Relaxed point defects in AgGaCdTe3 (C2221)

Each is one defect in a periodic cell, named by the atoms that it adds and removes. Nearby atoms may have rearranged, and its site needn't be the most stable one. Unless it was free, the lattice is the bulk crystal's, which may come from another functional.

One Ag vacancy (Ag17Cd18Ga18Te54, charge -1), relaxed in r2SCAN:
107
Lattice="9.7354 -9.3435 -6.3617 9.7354 9.3435 -6.3617 9.7354 -9.3435 12.7233" pbc="T T T"
Te 17.801 0.161 -9.665
Te 14.643 3.004 -9.426
Ag 19.391 -1.424 -8.035
Ga 16.247 1.444 -7.985
Cd 12.993 4.776 -7.961
Cd 16.212 -4.567 -7.943
Ag 12.966 -1.543 -7.943
Te 14.563 -6.341 -6.483
Te 11.325 3.003 -6.476
Te 14.697 -0.003 -6.371
Te 17.829 -2.958 -6.271
Te 11.316 -3.025 -6.248
Ag 16.211 -7.814 -4.779
Cd 19.46 -4.751 -4.789
Ga 9.735 -1.51 -4.772
Ga 16.212 -1.489 -4.78
Ag 12.986 1.528 -4.776
Cd 9.734 4.604 -4.772
Cd 12.918 -4.835 -4.719
Te 8.153 -3.021 -3.294
Te 14.617 -3.012 -3.314
Te 21.122 -2.983 -3.306
Te 11.378 6.391 -3.307
Te 14.505 -9.339 -3.175
Te 11.297 -6.501 -3.153
Te 11.261 -0.004 -3.19
Te 17.74 0.002 -3.189
Te 17.876 -6.343 -3.071
Te 24.367 -6.345 -3.06
Te 8.146 3.005 -3.064
Te 14.633 3.006 -3.063
Ag 16.226 -10.859 -1.598
Ga 19.47 -7.853 -1.593
Ga 12.959 -7.818 -1.624
Ga 25.982 -7.819 -1.559
Cd 9.814 -4.646 -1.649
Cd 16.222 -4.564 -1.589
Cd 22.719 -4.562 -1.593
Ag 6.501 -1.538 -1.6
Ag 12.985 -1.523 -1.593
Ag 19.471 -1.508 -1.594
Ga 3.224 1.443 -1.563
Ga 9.736 1.48 -1.6
Ga 16.224 1.487 -1.592
Cd 12.964 4.797 -1.615
Te 8.074 -6.344 -0.138
Te 14.574 -6.346 -0.12
Te 21.064 -6.342 -0.115
Te 11.326 3.002 -0.127
Te 11.452 -9.338 -0.024
Te 17.951 -9.343 0.002
Te 24.436 -9.34 -0.007
Te 8.208 0.004 -0.005
Te 14.699 0.005 -0.001
Te 14.568 -12.329 0.115
Te 4.825 -2.97 0.12
Te 11.326 -3.004 0.104
Te 17.821 -2.982 0.12
Te 1.672 0.16 0.12
Ga 3.215 -1.42 1.548
Cd 16.218 -14.106 1.589
Ga 12.969 -10.803 1.574
Ga 19.471 -10.831 1.602
Ga 25.993 -10.765 1.631
Ag 9.727 -7.815 1.566
Ag 16.233 -7.809 1.591
Ag 22.73 -7.813 1.592
Cd 6.488 -4.765 1.564
Cd 12.988 -4.762 1.59
Cd 19.484 -4.748 1.606
Ga 9.738 -1.484 1.577
Ga 16.237 -1.461 1.602
Ag 12.977 1.538 1.589
Te 17.881 -12.349 3.074
Te 24.382 -12.315 3.059
Te 8.142 -2.99 3.055
Te 14.638 -2.986 3.065
Te 21.114 -2.955 3.091
Te 14.507 -9.34 3.178
Te 21 -9.34 3.182
Te 11.259 0.003 3.176
Te 17.753 0.004 3.202
Te 11.384 -6.353 3.291
Te 17.883 -6.34 3.306
Cd 19.392 -13.99 4.828
Ag 16.219 -10.872 4.773
Ga 12.981 -7.858 4.769
Ga 19.472 -7.864 4.778
Cd 9.734 -4.571 4.768
Cd 16.24 -4.549 4.792
Ag 12.98 -1.516 4.777
Ag 19.548 -1.424 4.855
Te 8.086 -6.352 6.248
Te 14.574 -6.341 6.239
Te 17.908 -15.845 6.332
Te 11.464 -9.342 6.366
Te 17.946 -9.349 6.366
Te 14.589 -12.357 6.495
Te 11.329 -2.995 6.483
Te 17.825 -2.954 6.484
Cd 16.291 -14.177 7.899
Ga 12.994 -10.831 7.96
Ag 9.742 -7.818 7.972
Ag 16.227 -7.813 7.953
Cd 12.984 -4.768 7.975
Te 14.511 -9.344 9.547
Te 11.395 -6.345 9.676

Ag in place of one Cd atom (Ag19Cd17Ga18Te54, charge -1), relaxed in r2SCAN:
108
Lattice="9.7354 -9.3435 -6.3617 9.7354 9.3435 -6.3617 9.7354 -9.3435 12.7233" pbc="T T T"
Te 17.742 -0.014 -9.546
Te 14.636 2.996 -9.425
Cd 16.257 -4.614 -7.985
Ag 12.986 -1.53 -7.957
Ag 19.5 -1.533 -7.974
Ga 16.226 1.468 -7.963
Cd 12.943 4.726 -7.921
Te 14.566 -6.347 -6.48
Te 14.7 0 -6.36
Te 11.293 3.017 -6.442
Te 17.822 -2.99 -6.257
Te 11.326 -2.992 -6.241
Ag 9.734 -7.836 -4.771
Ag 16.227 -7.815 -4.776
Cd 12.981 -4.775 -4.776
Cd 19.473 -4.771 -4.793
Ga 9.735 -1.47 -4.77
Ga 16.23 -1.487 -4.785
Ag 12.962 1.54 -4.794
Ag 9.743 4.571 -4.769
Te 8.14 -2.99 -3.299
Te 14.632 -2.993 -3.304
Te 21.121 -2.993 -3.304
Te 11.355 6.323 -3.339
Te 14.515 -9.335 -3.181
Te 11.252 0.008 -3.176
Te 17.747 0.001 -3.184
Te 11.388 -6.354 -3.063
Te 17.88 -6.341 -3.067
Te 24.364 -6.346 -3.066
Te 8.177 3.021 -3.101
Te 14.62 2.994 -3.062
Ag 16.229 -10.867 -1.589
Ga 12.986 -7.867 -1.59
Ga 19.47 -7.857 -1.591
Ga 25.954 -7.865 -1.593
Cd 9.732 -4.574 -1.594
Cd 16.223 -4.568 -1.592
Cd 22.715 -4.567 -1.591
Ag 6.478 -1.527 -1.582
Ag 12.97 -1.516 -1.6
Ag 19.47 -1.517 -1.591
Ga 3.241 1.464 -1.576
Ga 9.688 1.503 -1.615
Ga 16.217 1.487 -1.599
Cd 12.944 4.807 -1.625
Te 8.081 -6.354 -0.122
Te 14.574 -6.348 -0.115
Te 21.062 -6.343 -0.116
Te 11.322 2.992 -0.136
Te 11.455 -9.338 0.004
Te 17.951 -9.344 0.003
Te 24.426 -9.337 -0.005
Te 1.723 -0.017 0.003
Te 8.208 -0.007 0.002
Te 14.695 0.001 -0.005
Te 14.569 -12.34 0.118
Te 4.825 -2.997 0.118
Te 11.327 -2.993 0.117
Te 17.817 -2.99 0.12
Ga 25.978 -10.85 1.548
Cd 16.223 -14.109 1.588
Ga 12.985 -10.822 1.59
Ga 19.481 -10.828 1.593
Ag 9.736 -7.813 1.593
Ag 16.237 -7.81 1.599
Ag 22.714 -7.819 1.592
Cd 6.476 -4.775 1.582
Cd 12.981 -4.767 1.593
Cd 19.468 -4.77 1.61
Ga 3.227 -1.508 1.631
Ga 9.728 -1.481 1.588
Ga 16.218 -1.478 1.592
Ag 12.968 1.537 1.577
Te 17.877 -12.337 3.064
Te 24.377 -12.336 3.063
Te 8.14 -3.002 3.06
Te 14.633 -3 3.063
Te 21.116 -2.992 3.079
Te 14.509 -9.341 3.183
Te 20.995 -9.35 3.181
Te 11.257 0.003 3.178
Te 17.749 0.006 3.175
Te 17.88 -6.351 3.315
Te 11.391 -6.348 3.302
Cd 19.472 -13.919 4.773
Ag 16.228 -10.861 4.782
Ga 12.988 -7.859 4.78
Ga 19.511 -7.84 4.797
Cd 9.735 -4.572 4.77
Cd 16.26 -4.536 4.806
Ag 12.975 -1.524 4.766
Ag 19.428 -1.537 4.793
Te 17.816 -15.698 6.243
Te 14.582 -6.351 6.243
Te 8.08 -6.348 6.24
Te 11.459 -9.346 6.365
Te 17.949 -9.337 6.359
Te 14.57 -12.339 6.485
Te 11.331 -3.005 6.48
Te 17.85 -3.025 6.525
Cd 16.225 -14.119 7.957
Ga 12.973 -10.835 7.97
Ag 9.736 -7.816 7.95
Ag 16.243 -7.802 7.979
Cd 12.995 -4.776 7.962
Te 14.504 -9.343 9.541
Te 11.39 -6.356 9.666

One Cd vacancy (Ag18Cd17Ga18Te54, charge -2), relaxed in r2SCAN:
107
Lattice="9.7354 -9.3435 -6.3617 9.7354 9.3435 -6.3617 9.7354 -9.3435 12.7233" pbc="T T T"
Te 17.746 -0.044 -9.544
Te 14.616 2.998 -9.394
Cd 16.325 -4.69 -8.085
Ag 19.595 -1.638 -8.083
Ag 13.002 -1.532 -7.954
Ga 16.231 1.449 -7.977
Cd 12.885 4.655 -7.823
Te 14.593 -6.344 -6.513
Te 17.817 -2.988 -6.31
Te 14.676 0.035 -6.348
Te 11.092 3.158 -6.316
Te 11.323 -2.992 -6.242
Ag 12.874 1.625 -4.865
Ag 9.738 -7.866 -4.768
Ag 16.222 -7.819 -4.781
Cd 12.994 -4.781 -4.795
Cd 19.464 -4.758 -4.826
Ga 9.736 -1.453 -4.771
Ga 16.233 -1.49 -4.823
Te 11.266 6.175 -3.546
Te 8.147 -2.991 -3.299
Te 14.638 -2.99 -3.315
Te 21.118 -2.992 -3.309
Te 14.51 -9.345 -3.181
Te 11.252 0.022 -3.179
Te 17.74 -0.006 -3.193
Te 8.381 3.162 -3.234
Te 11.397 -6.361 -3.072
Te 24.369 -6.354 -3.065
Te 17.884 -6.34 -3.074
Te 14.585 2.997 -3.062
Ga 9.648 1.551 -1.657
Cd 12.851 4.861 -1.686
Ag 16.227 -10.875 -1.593
Ga 12.988 -7.879 -1.594
Ga 19.47 -7.854 -1.591
Ga 25.955 -7.879 -1.585
Cd 9.734 -4.588 -1.592
Cd 16.226 -4.569 -1.591
Cd 22.713 -4.568 -1.589
Ag 6.469 -1.529 -1.587
Ag 12.965 -1.513 -1.61
Ag 19.472 -1.509 -1.59
Ga 3.241 1.446 -1.563
Ga 16.193 1.486 -1.624
Te 8.075 -6.364 -0.119
Te 14.572 -6.354 -0.112
Te 21.057 -6.341 -0.108
Te 11.324 2.989 -0.144
Te 11.444 -9.376 -0.033
Te 17.951 -9.349 -0.002
Te 24.431 -9.348 -0.001
Te 1.725 -0.046 0.003
Te 8.204 0.004 -0.014
Te 14.696 -0.004 0
Te 14.539 -12.354 0.085
Te 4.818 -2.989 0.11
Te 11.332 -2.999 0.126
Te 17.824 -2.993 0.125
Ga 26.009 -10.894 1.507
Cd 16.21 -14.104 1.57
Ga 12.984 -10.823 1.58
Ga 19.489 -10.816 1.602
Ag 9.748 -7.837 1.579
Ag 16.248 -7.804 1.606
Ag 22.721 -7.82 1.597
Cd 6.444 -4.777 1.572
Cd 12.995 -4.762 1.615
Cd 19.478 -4.757 1.645
Ga 9.722 -1.469 1.578
Ga 16.222 -1.483 1.6
Ag 12.961 1.54 1.572
Ga 3.197 -1.551 1.676
Te 8.14 -3.007 3.047
Te 17.875 -12.341 3.057
Te 24.389 -12.334 3.071
Te 14.668 -3.012 3.097
Te 21.125 -2.986 3.128
Te 14.508 -9.344 3.18
Te 21.005 -9.341 3.194
Te 11.257 -0.001 3.182
Te 17.76 -0.031 3.211
Te 11.395 -6.369 3.305
Te 17.881 -6.353 3.325
Cd 19.471 -13.931 4.775
Ag 16.234 -10.857 4.793
Ga 13.009 -7.855 4.806
Ga 19.558 -7.795 4.833
Cd 9.733 -4.582 4.769
Ag 12.979 -1.531 4.768
Cd 16.352 -4.487 4.87
Ag 19.345 -1.637 4.899
Te 8.07 -6.366 6.235
Te 14.617 -6.348 6.247
Te 17.813 -15.705 6.255
Te 11.463 -9.347 6.376
Te 17.956 -9.323 6.359
Te 14.565 -12.334 6.497
Te 11.331 -3.01 6.49
Te 17.939 -3.167 6.724
Cd 16.215 -14.124 7.975
Ga 12.973 -10.83 8.005
Ag 9.718 -7.832 7.964
Ag 16.335 -7.721 8.044
Cd 13.023 -4.779 7.973
Te 14.531 -9.309 9.529
Te 11.393 -6.366 9.667
